Relaxed point defects in CdAl4As4S (R3m)

Each is one defect in a periodic cell, named by the atoms that it adds and removes. Nearby atoms may have rearranged, and its site needn't be the most stable one. Unless it was free, the lattice is the bulk crystal's, which may come from another functional.

As in place of one S atom (Al64As65Cd16S15, charge -1), relaxed in r2SCAN+rVV10:
160
Lattice="-16.0685 0 0 -8.0342 -13.9157 0 -8.0342 4.6386 16.5098" pbc="T T T"
Cd -10.033 -10.442 0.003
Cd -6.033 -10.436 0.004
Cd -14.06 -3.477 0.004
Cd -2.012 -3.468 0.003
Cd -12.062 -0.007 0.003
Cd -4.019 -0.003 0.003
As -14.045 -10.451 2.59
As -22.095 -10.444 2.582
As -18.098 -10.449 2.588
As -10.044 -10.446 2.581
As -20.086 -6.96 2.56
As -12.055 -6.963 2.561
As -8.036 -6.961 2.568
As -16.07 -6.939 2.59
As -18.074 -3.478 2.581
As -14.067 -3.48 2.581
As -10.047 -3.482 2.568
As -6.028 -3.48 2.568
As -16.071 -0.002 2.572
As -12.06 0 2.581
As -8.038 0 2.561
As -4.015 0.002 2.581
Al -24.104 -11.599 3.364
Al -20.084 -11.596 3.382
Al -16.072 -11.59 3.351
Al -12.057 -11.595 3.382
Al -22.091 -8.118 3.352
Al -18.072 -8.123 3.351
Al -14.069 -8.125 3.351
Al -10.049 -8.119 3.352
Al -20.086 -4.644 3.352
Al -16.071 -4.645 3.382
Al -12.056 -4.646 3.352
Al -8.037 -4.64 3.354
Al -18.08 -1.16 3.364
Al -14.063 -1.162 3.364
Al -10.043 -1.158 3.352
Al -6.032 -1.156 3.352
As -24.103 -11.602 5.826
As -20.094 -11.602 5.843
As -16.07 -11.596 5.822
As -12.044 -11.6 5.843
As -22.092 -8.118 5.818
As -18.078 -8.118 5.822
As -14.061 -8.118 5.823
As -10.045 -8.119 5.818
As -20.085 -4.639 5.818
As -16.071 -4.629 5.844
As -12.054 -4.641 5.818
As -8.035 -4.638 5.819
As -18.074 -1.156 5.826
As -14.066 -1.158 5.826
As -10.044 -1.158 5.818
As -6.027 -1.156 5.817
Al -24.103 -9.279 6.616
Al -20.084 -9.276 6.629
Al -16.07 -9.276 6.628
Al -12.054 -9.274 6.629
Al -22.094 -5.798 6.625
Al -18.079 -5.8 6.629
Al -14.062 -5.8 6.629
Al -10.045 -5.798 6.625
Al -20.085 -2.317 6.616
Al -16.071 -2.314 6.64
Al -12.055 -2.318 6.616
Al -8.035 -2.317 6.625
Al -18.074 1.159 6.64
Al -14.064 1.158 6.64
Al -10.042 1.161 6.629
Al -6.029 1.163 6.629
As -24.103 -9.285 9.07
As -20.086 -9.276 9.09
As -16.069 -9.278 9.09
As -12.051 -9.274 9.09
As -22.095 -5.799 9.083
As -18.081 -5.8 9.089
As -14.059 -5.799 9.089
As -10.044 -5.798 9.083
As -20.08 -2.317 9.07
As -16.07 -2.315 9.097
As -12.057 -2.317 9.07
As -8.033 -2.32 9.083
As -18.073 1.158 9.096
As -14.064 1.156 9.096
As -10.04 1.156 9.09
As -6.027 1.158 9.089
Al -26.11 -10.435 9.889
Al -22.097 -10.437 9.889
Al -18.078 -10.438 9.892
Al -14.059 -10.436 9.892
Al -24.104 -6.97 9.883
Al -20.09 -6.957 9.899
Al -16.07 -6.957 9.892
Al -12.049 -6.954 9.899
Al -22.083 -3.474 9.884
Al -18.079 -3.478 9.889
Al -14.059 -3.476 9.889
Al -10.053 -3.472 9.884
Al -20.085 -0.002 9.889
Al -16.069 0.001 9.907
Al -12.051 -0.002 9.889
Al -8.032 -0.004 9.899
As -26.11 -10.438 12.346
As -22.096 -10.439 12.345
As -24.104 -6.974 12.324
As -22.079 -3.474 12.326
As -18.076 -3.478 12.345
As -14.06 -3.476 12.345
As -10.054 -3.471 12.325
As -20.082 -0.002 12.345
As -12.051 -0.002 12.346
As -18.077 -10.44 12.352
As -14.057 -10.436 12.352
As -20.089 -6.959 12.357
As -16.069 -6.957 12.351
As -12.049 -6.954 12.357
As -16.067 0 12.363
As -8.031 -0.004 12.357
Al -26.106 -8.117 13.149
Al -22.103 -8.119 13.15
Al -18.08 -8.117 13.144
Al -14.058 -8.113 13.144
Al -24.102 -4.639 13.111
Al -20.087 -4.635 13.15
Al -16.068 -4.633 13.141
Al -12.048 -4.63 13.149
Al -22.088 -1.167 13.15
Al -18.077 -1.161 13.148
Al -14.057 -1.159 13.148
Al -10.044 -1.164 13.15
Al -20.082 2.316 13.141
Al -16.069 2.322 13.148
Al -12.056 2.317 13.141
Al -8.032 2.317 13.144
S -22.07 -8.151 15.404
S -30.134 -8.115 15.407
S -26.144 -8.15 15.403
S -18.076 -8.121 15.407
S -28.167 -4.643 15.403
S -20.042 -4.649 15.404
S -16.069 -4.636 15.403
S -18.082 -1.166 15.41
S -14.051 -1.16 15.411
S -26.122 -1.115 15.404
S -22.077 -1.12 15.404
S -24.1 2.324 15.407
S -20.086 2.317 15.403
S -16.073 2.329 15.41
S -12.054 2.321 15.403
As -24.106 -4.638 15.45
Cd -24.11 -9.241 16.489
Cd -26.099 -5.788 16.501
Cd -22.115 -5.789 16.503
Cd -28.086 -2.333 16.489
Cd -24.102 -2.339 16.503
Cd -20.115 -2.342 16.489
Cd -16.065 -2.319 16.5
Cd -18.08 1.155 16.5
Cd -14.064 1.164 16.5
Cd -8.036 4.639 16.507
